Relaxed structures: P21/m TiS3(10-1) on I-42d CuGaS2(101)

3 cells of TiS3(10-1) on 3 of CuGaS2(101), with [010] along [1-3-1]; the film is strained by +0.1% and −4.3% in the plane and +1.8% along its normal. The learned potential PET-MAD placed the film on the substrate, for up to three pairs of terminations. DFT then relaxed up to 6 Å on each side of the interface, with the rest of the substrate held and the rest of the film rigid, and the same atoms of each slab alone.

The interface (30 Cu, 30 Ga, 150 S and 30 Ti atoms), relaxed in r2SCAN+rVV10:
240
Lattice="7.9583 5.8653 0 -7.9583 5.8653 0 0 0 60.48" pbc="T T F"
S -6.631 5.031 7.317
S -1.326 5.031 7.317
S 3.98 5.031 7.317
S 1.266 2.735 8.304
S -1.387 8.601 8.304
S 3.919 8.601 8.304
Ga -5.686 6.636 8.442
Ga -0.381 6.636 8.442
Ga 4.925 6.636 8.442
Ga -2.661 4.394 8.996
Ga 2.645 4.394 8.996
Ga -0.008 10.259 8.996
S -3.904 6.236 9.725
S 1.401 6.236 9.725
S 6.707 6.236 9.725
Cu 0.099 2.175 10.185
Cu -2.554 8.04 10.185
Cu 2.752 8.04 10.185
S -1.339 3.873 10.827
S 3.967 3.873 10.827
S 1.314 9.738 10.827
Cu -5.339 5.646 11.408
Cu -0.033 5.646 11.408
Cu 5.272 5.646 11.408
S 1.327 1.569 12.02
S -1.326 7.435 12.02
S 3.98 7.435 12.02
Ga -2.653 3.332 12.609
Ga 2.653 3.332 12.609
Ga 0 9.197 12.609
S -3.982 5.098 13.2
S 1.324 5.098 13.2
S 6.629 5.098 13.2
Ga 0 0.999 13.792
Ga -2.653 6.865 13.792
Ga 2.653 6.865 13.792
S -1.326 2.767 14.385
S -3.979 8.632 14.385
S 1.326 8.632 14.385
Cu -5.306 4.532 14.975
Cu 0 4.532 14.975
Cu 5.306 4.532 14.975
S -6.629 6.298 15.566
S -1.324 6.298 15.566
S 3.982 6.298 15.566
Cu -2.653 2.199 16.158
Cu 2.653 2.199 16.158
Cu 0 8.065 16.158
S -3.979 3.964 16.747
S 1.326 3.964 16.747
S -1.326 9.83 16.747
Ga -2.653 5.732 17.341
Ga 2.653 5.732 17.341
Ga 0 11.597 17.341
S -1.329 1.633 17.932
S -3.982 7.498 17.932
S 1.324 7.498 17.932
Ga 0 3.399 18.524
Ga -2.653 9.264 18.524
Ga 2.653 9.264 18.524
S -6.632 5.166 19.117
S -1.326 5.166 19.117
S 3.979 5.166 19.117
Cu -5.306 6.931 19.707
Cu 0 6.932 19.707
Cu 5.306 6.931 19.707
S 1.329 2.832 20.298
S -1.324 8.698 20.298
S 3.982 8.698 20.298
Cu -2.653 4.599 20.89
Cu 2.653 4.599 20.89
Cu 0 10.464 20.89
S -3.979 6.364 21.479
S 1.326 6.364 21.479
S 6.632 6.364 21.479
Ga 0 2.266 22.073
Ga -2.653 8.131 22.073
Ga 2.653 8.131 22.073
S -1.329 4.032 22.664
S 3.977 4.032 22.664
S 1.324 9.898 22.664
Ga -5.306 5.798 23.256
Ga 0 5.798 23.256
Ga 5.306 5.799 23.256
S 1.326 1.701 23.849
S -1.326 7.566 23.849
S 3.979 7.566 23.849
Cu -2.653 3.466 24.439
Cu 2.653 3.466 24.439
Cu 0 9.331 24.439
S -3.961 5.235 25.023
S 1.343 5.242 25.028
S 6.624 5.215 25.055
Cu 0.008 1.11 25.624
Cu -2.663 7.009 25.621
Cu 2.679 6.991 25.646
S 1.368 8.796 26.146
S -1.301 2.898 26.194
S -3.997 8.772 26.201
Ga 5.299 4.63 26.846
Ga -5.264 4.66 26.815
Ga 0.006 4.663 26.79
S -6.587 6.433 27.372
S -1.292 6.458 27.352
S 4.059 6.468 27.384
Ga 0.055 8.257 27.912
Ga -2.54 2.349 28.045
Ga 2.711 2.344 28.038
S -3.903 4.118 28.605
S 1.365 4.163 28.587
Cu 2.37 6.18 28.739
S -1.382 9.884 28.676
Cu 7.708 5.94 28.766
Cu -2.894 6.156 28.831
S -1.335 1.692 29.817
S 1.091 7.661 29.754
S -4.25 7.547 29.892
Cu -0.159 3.592 30.068
Cu 3.016 8.649 30.054
Cu -2.286 8.484 30.279
S -1.131 4.337 31.926
S 4.062 8.219 31.986
S 0.797 1.657 32.214
S 6.01 5.536 32.208
S 1.502 6.227 32.153
S -1.424 7.561 32.226
S -4.077 5.505 32.331
S 1.176 9.516 32.344
S 3.4 3.602 32.367
Ti -1.594 2.056 32.66
Ti 1.054 4.059 32.913
Ti 3.678 6.001 32.932
Ti -4.862 3.831 33.915
Ti -2.218 5.797 33.874
Ti 0.458 7.757 33.91
S -1.933 8.23 34.113
S 0.364 2.097 34.176
S 5.76 6.063 34.181
S -4.588 6.266 34.156
S 0.733 10.172 34.239
S 3.061 4.087 34.345
S -2.566 3.499 34.639
S 0.037 5.466 34.717
S 2.725 7.426 34.747
S -4.987 4.04 36.582
S -2.348 5.994 36.566
S 0.302 7.949 36.58
S -0.345 3.228 36.993
S 2.308 5.183 36.993
S 4.961 7.138 36.993
S -5.24 7.244 36.987
S -2.587 9.199 36.987
S 0.066 11.154 36.987
Ti -2.715 3.695 37.322
Ti -0.063 5.65 37.322
Ti 2.59 7.606 37.322
Ti -5.993 5.478 38.527
Ti -3.34 7.433 38.527
Ti -0.687 9.388 38.527
S 2.246 2.033 38.858
S -0.813 3.891 38.86
S 4.899 3.988 38.858
S 1.84 5.846 38.86
S 7.551 5.943 38.858
S 4.493 7.801 38.86
S -3.717 5.154 39.275
S -1.064 7.109 39.275
S 1.589 9.065 39.275
S -6.111 5.664 41.221
S -3.458 7.619 41.221
S -0.805 9.574 41.221
S -1.052 1.072 41.634
S 1.601 3.027 41.634
S -1.463 4.876 41.64
S 4.253 4.982 41.634
S 1.19 6.831 41.64
S 3.843 8.786 41.64
Ti -3.833 5.343 41.969
Ti -1.18 7.298 41.969
Ti 1.472 9.253 41.969
Ti 0.848 1.261 43.174
Ti 3.501 3.216 43.174
Ti 6.153 5.171 43.174
S -1.525 1.725 43.505
S -4.583 3.583 43.507
S 1.128 3.68 43.505
S -1.931 5.538 43.507
S 3.781 5.636 43.505
S 0.722 7.494 43.507
S -4.835 6.802 43.922
S -2.182 8.757 43.922
S 0.471 10.712 43.922
S 0.729 1.446 45.868
S 3.382 3.401 45.868
S 6.035 5.356 45.868
S -2.17 2.719 46.28
S -5.233 4.569 46.286
S 0.483 4.675 46.28
S -2.581 6.524 46.286
S 3.135 6.63 46.28
S 0.072 8.479 46.286
Ti -4.951 6.991 46.616
Ti -2.299 8.946 46.616
Ti 0.354 10.901 46.616
Ti -0.27 2.909 47.821
Ti 2.383 4.864 47.821
Ti 5.035 6.819 47.821
S -2.643 3.373 48.151
S -5.701 5.231 48.154
S 0.01 5.328 48.151
S -3.049 7.186 48.154
S 2.663 7.283 48.151
S -0.396 9.141 48.154
S -0.647 0.629 48.569
S 2.006 2.585 48.569
S 4.659 4.54 48.569
S -0.394 3.073 50.442
S 2.258 5.029 50.442
S 4.911 6.984 50.442
S -6.36 6.196 50.948
S -3.708 8.151 50.948
S -1.055 10.106 50.948
S -3.393 4.447 50.963
S -0.741 6.402 50.963
S 1.912 8.357 50.963
Ti -0.779 0.806 51.259
Ti 1.873 2.761 51.259
Ti 4.526 4.716 51.259
Ti -1.34 4.418 52.298
Ti 1.313 6.373 52.298
Ti 3.966 8.328 52.298
S 1.118 1.015 52.81
S 3.771 2.97 52.81
S 6.424 4.925 52.81
S -3.683 4.836 52.964
S -1.03 6.792 52.964
S 1.623 8.747 52.964
S -1.798 2.244 53.181
S 0.855 4.199 53.181
S 3.508 6.154 53.181

The strained slab of P21/m TiS3(10-1) alone (90 S and 30 Ti atoms), relaxed in r2SCAN+rVV10:
120
Lattice="7.9583 5.8653 0 -7.9583 5.8653 0 0 0 34.56" pbc="T T F"
S -1.189 4.375 6.655
S 1.464 6.33 6.654
S 4.116 8.286 6.655
S 0.701 1.768 6.877
S 3.355 3.722 6.88
S 6.007 5.678 6.878
S -4.095 5.582 7.037
S -1.442 7.537 7.037
S 1.211 9.492 7.037
Ti -1.652 2.201 7.535
Ti 1.001 4.156 7.536
Ti 3.654 6.111 7.536
Ti -4.862 3.854 8.6
Ti -2.209 5.809 8.6
Ti 0.444 7.764 8.6
S 0.422 2.162 8.868
S 3.074 4.118 8.87
S 5.727 6.073 8.869
S -4.589 6.286 8.887
S -1.936 8.241 8.887
S 0.717 10.196 8.887
S -2.587 3.527 9.415
S 0.065 5.482 9.415
S 2.718 7.438 9.415
S -4.988 4.038 11.288
S -2.336 5.993 11.288
S 0.317 7.948 11.288
S -0.334 3.224 11.695
S 2.319 5.179 11.695
S 4.971 7.134 11.695
S -5.229 7.24 11.689
S -2.577 9.195 11.689
S 0.076 11.15 11.689
Ti -2.705 3.691 12.024
Ti -0.052 5.646 12.024
Ti 2.601 7.601 12.024
Ti -5.982 5.474 13.229
Ti -3.329 7.429 13.229
Ti -0.677 9.384 13.229
S 2.256 2.028 13.56
S -0.802 3.886 13.562
S 4.909 3.983 13.56
S 1.851 5.841 13.562
S 7.562 5.938 13.56
S 4.503 7.796 13.562
S -3.706 5.15 13.977
S -1.053 7.105 13.977
S 1.599 9.06 13.977
S -6.101 5.659 15.923
S -3.448 7.614 15.923
S -0.795 9.569 15.923
S -1.042 1.067 16.335
S 1.611 3.022 16.335
S -1.452 4.872 16.342
S 4.264 4.977 16.335
S 1.201 6.827 16.342
S 3.853 8.782 16.342
Ti -3.823 5.339 16.671
Ti -1.17 7.294 16.671
Ti 1.483 9.249 16.671
Ti 0.858 1.256 17.876
Ti 3.511 3.211 17.876
Ti 6.164 5.167 17.876
S -1.514 1.721 18.206
S -4.573 3.579 18.209
S 1.139 3.676 18.206
S -1.92 5.534 18.209
S 3.791 5.631 18.206
S 0.733 7.489 18.209
S -4.824 6.798 18.624
S -2.171 8.753 18.624
S 0.482 10.708 18.624
S 0.74 1.442 20.569
S 3.393 3.397 20.569
S 6.045 5.352 20.569
S -2.16 2.715 20.982
S -5.223 4.564 20.988
S 0.493 4.67 20.982
S -2.57 6.519 20.988
S 3.146 6.625 20.982
S 0.083 8.475 20.988
Ti -4.941 6.987 21.317
Ti -2.288 8.942 21.317
Ti 0.365 10.897 21.317
Ti -0.26 2.904 22.522
Ti 2.393 4.859 22.522
Ti 5.046 6.814 22.522
S -2.632 3.369 22.853
S -5.691 5.227 22.856
S 0.021 5.324 22.853
S -3.038 7.182 22.856
S 2.673 7.279 22.853
S -0.385 9.137 22.856
S -0.637 0.625 23.27
S 2.016 2.58 23.27
S 4.669 4.535 23.27
S -0.384 3.069 25.144
S 2.269 5.024 25.144
S 4.922 6.979 25.144
S -6.35 6.191 25.649
S -3.697 8.146 25.649
S -1.044 10.102 25.649
S -3.383 4.442 25.665
S -0.73 6.398 25.665
S 1.923 8.353 25.665
Ti -0.769 0.802 25.961
Ti 1.884 2.757 25.961
Ti 4.537 4.712 25.961
Ti -1.329 4.413 26.999
Ti 1.323 6.368 26.999
Ti 3.976 8.323 26.999
S 1.129 1.01 27.512
S 3.781 2.966 27.512
S 6.434 4.921 27.512
S -3.672 4.832 27.666
S -1.019 6.787 27.666
S 1.633 8.742 27.666
S -1.788 2.24 27.883
S 0.865 4.195 27.883
S 3.518 6.15 27.883

The interface (30 Cu, 30 Ga, 150 S and 30 Ti atoms), relaxed in r2SCAN+rVV10:
240
Lattice="7.9583 5.8653 0 -7.9583 5.8653 0 0 0 60.48" pbc="T T F"
S -1.647 1.563 7.255
S -4.299 7.428 7.255
S 1.006 7.428 7.255
Cu -0.073 0.267 7.809
Cu -2.726 6.132 7.809
Cu 2.58 6.132 7.809
Cu -0.305 2.854 8.461
Cu -2.958 8.719 8.461
Cu 2.348 8.719 8.461
S -6.537 4.95 8.761
S -1.231 4.95 8.761
S 4.074 4.95 8.761
Ga -5.22 6.821 9.212
Ga 0.085 6.821 9.212
Ga 5.391 6.821 9.212
S 1.361 2.685 9.918
S -1.292 8.55 9.918
S 4.013 8.55 9.918
Ga -2.66 4.486 10.507
Ga 2.645 4.486 10.507
Ga -0.008 10.351 10.507
S -3.987 6.245 11.091
S 1.318 6.245 11.091
S 6.624 6.245 11.091
Cu 0.001 2.138 11.669
Cu -2.652 8.004 11.669
Cu 2.654 8.004 11.669
S -1.324 3.899 12.268
S 3.982 3.899 12.268
S 1.329 9.764 12.268
Cu -5.306 5.665 12.86
Cu 0 5.665 12.86
Cu 5.306 5.665 12.86
S 1.326 1.565 13.449
S -1.326 7.43 13.449
S 3.979 7.43 13.449
Ga -2.653 3.332 14.043
Ga 2.653 3.332 14.043
Ga 0 9.197 14.043
S -3.982 5.098 14.634
S 1.324 5.098 14.634
S 6.629 5.098 14.634
Ga 0 0.999 15.226
Ga -2.653 6.865 15.226
Ga 2.653 6.865 15.226
S -1.326 2.767 15.819
S -3.979 8.632 15.819
S 1.326 8.632 15.819
Cu -5.306 4.532 16.408
Cu 0 4.532 16.408
Cu 5.306 4.532 16.408
S -6.629 6.298 17
S -1.324 6.298 17
S 3.982 6.298 17
Cu -2.653 2.199 17.591
Cu 2.653 2.199 17.591
Cu 0 8.065 17.591
S -3.979 3.964 18.181
S 1.326 3.964 18.181
S -1.326 9.83 18.181
Ga -2.653 5.732 18.774
Ga 2.653 5.732 18.774
Ga 0 11.597 18.774
S -1.329 1.633 19.366
S -3.982 7.498 19.366
S 1.324 7.498 19.366
Ga 0 3.399 19.957
Ga -2.653 9.264 19.957
Ga 2.653 9.264 19.957
S -6.632 5.166 20.551
S -1.326 5.166 20.551
S 3.979 5.166 20.551
Cu -5.306 6.931 21.14
Cu 0 6.932 21.14
Cu 5.306 6.931 21.14
S 1.329 2.832 21.732
S -1.324 8.698 21.732
S 3.982 8.698 21.732
Cu -2.653 4.599 22.323
Cu 2.653 4.599 22.323
Cu 0 10.464 22.323
S -3.979 6.364 22.913
S 1.326 6.364 22.913
S 6.632 6.364 22.913
Ga 0 2.266 23.506
Ga -2.653 8.131 23.506
Ga 2.653 8.131 23.506
S -1.329 4.032 24.098
S 3.977 4.032 24.098
S 1.324 9.898 24.098
Ga -5.292 5.791 24.698
Ga 0.007 5.79 24.674
Ga 5.315 5.798 24.675
S 1.313 1.681 25.297
S -1.292 7.573 25.271
S 4.007 7.566 25.268
Cu -2.598 3.446 25.949
Cu 2.639 3.457 25.881
Cu 0.036 9.34 25.929
S 6.645 5.259 26.437
S -3.95 5.241 26.463
S 1.281 5.207 26.456
Cu 2.729 6.874 27.015
Cu 0.035 1.141 27.143
Cu -2.539 6.937 27.086
S -3.858 8.755 27.536
S 1.537 8.764 27.563
S -1.367 2.821 27.785
Ga 5.282 4.777 28.227
Ga -0.069 4.67 28.261
Ga -5.265 4.777 28.299
Ga -0.3 8.362 28.726
Ga 2.318 2.503 28.789
S 3.855 6.377 28.914
S -6.661 6.419 28.982
S -1.327 6.429 28.958
Ga -2.931 2.34 29.5
S -1.212 10.026 29.783
S 1.413 4.162 29.871
S -3.699 4.414 29.881
S 4.739 7.91 31.932
S 1.846 9.89 32.029
S 7.273 6.043 32.112
S -4.141 6.693 32.137
S -1.382 4.731 32.175
S 4.356 4.747 32.409
S 1.724 6.739 32.371
S 1.265 2.826 32.482
S -1.035 8.61 32.453
Ti -3.804 4.319 32.622
Ti -6.462 6.232 32.92
Ti -1.055 2.353 32.958
Ti 3.586 6.471 33.962
Ti 0.938 8.445 33.956
Ti -1.708 10.404 33.998
S -1.805 4.327 34.141
S -4.344 6.224 34.125
S 1.209 6.001 34.205
S 3.882 4.046 34.268
S 0.898 2.238 34.422
S -1.413 7.981 34.36
S 3.247 8.786 34.652
S 5.852 6.835 34.778
S 0.581 10.718 34.785
S 3.463 6.312 36.636
S 0.832 8.259 36.647
S -1.837 10.223 36.655
S 0.164 1.253 37.058
S 3.227 3.102 37.052
S -2.489 3.208 37.058
S 0.574 5.057 37.052
S -5.142 5.163 37.058
S -2.079 7.012 37.052
Ti 5.751 6.651 37.387
Ti 3.099 8.606 37.387
Ti 0.446 10.561 37.387
Ti 2.474 4.868 38.592
Ti -0.179 6.823 38.592
Ti -2.832 8.778 38.592
S -0.304 0.59 38.926
S 2.754 2.448 38.923
S -2.957 2.545 38.926
S 0.102 4.403 38.923
S -5.61 4.5 38.926
S -2.551 6.359 38.923
S 4.75 5.192 39.341
S 2.097 7.147 39.341
S -0.556 9.102 39.341
S 2.356 4.683 41.286
S -0.297 6.638 41.286
S -2.95 8.593 41.286
S -0.544 3.409 41.699
S -3.197 5.364 41.699
S 7.004 5.47 41.705
S -5.849 7.319 41.699
S 4.351 7.425 41.705
S 1.699 9.38 41.705
Ti 4.633 5.003 42.034
Ti 1.981 6.958 42.034
Ti -0.672 8.913 42.034
Ti 1.356 3.22 43.239
Ti -1.297 5.175 43.239
Ti -3.949 7.13 43.239
S -1.016 2.756 43.57
S -3.669 4.711 43.57
S -6.322 6.666 43.57
S 3.883 6.763 43.572
S 1.23 8.718 43.572
S -1.422 10.673 43.572
S 3.632 3.544 43.987
S 0.979 5.499 43.987
S -1.673 7.454 43.987
S 1.238 3.035 45.933
S -1.415 4.99 45.933
S -4.068 6.945 45.933
S -1.662 1.761 46.346
S -4.315 3.716 46.346
S -6.967 5.672 46.346
S 3.233 5.777 46.352
S 0.581 7.732 46.352
S -2.072 9.688 46.352
Ti 3.515 3.355 46.681
Ti 0.863 5.31 46.681
Ti -1.79 7.265 46.681
Ti 0.238 1.572 47.886
Ti -2.415 3.527 47.886
Ti -5.067 5.482 47.886
S 2.765 5.115 48.219
S 5.824 6.973 48.216
S 0.113 7.07 48.219
S 3.171 8.928 48.216
S -2.54 9.025 48.219
S 0.519 10.883 48.216
S 2.514 1.896 48.634
S -0.139 3.851 48.634
S -2.791 5.806 48.634
S 0.114 1.407 50.507
S -2.539 3.362 50.507
S -5.192 5.318 50.507
S 2.106 4.15 51.013
S 5.073 5.899 51.029
S -0.546 6.105 51.013
S 2.421 7.854 51.029
S -3.199 8.06 51.013
S -0.232 9.809 51.029
Ti -0.271 3.675 51.324
Ti -2.924 5.63 51.324
Ti -5.577 7.585 51.324
Ti 7.127 5.929 52.363
Ti 4.474 7.884 52.363
Ti 1.821 9.839 52.363
S 1.626 3.466 52.875
S -1.026 5.421 52.875
S -3.679 7.376 52.875
S 4.784 5.51 53.029
S 2.131 7.465 53.029
S -0.522 9.42 53.029
S -1.29 2.237 53.246
S -3.942 4.192 53.246
S -6.595 6.147 53.246
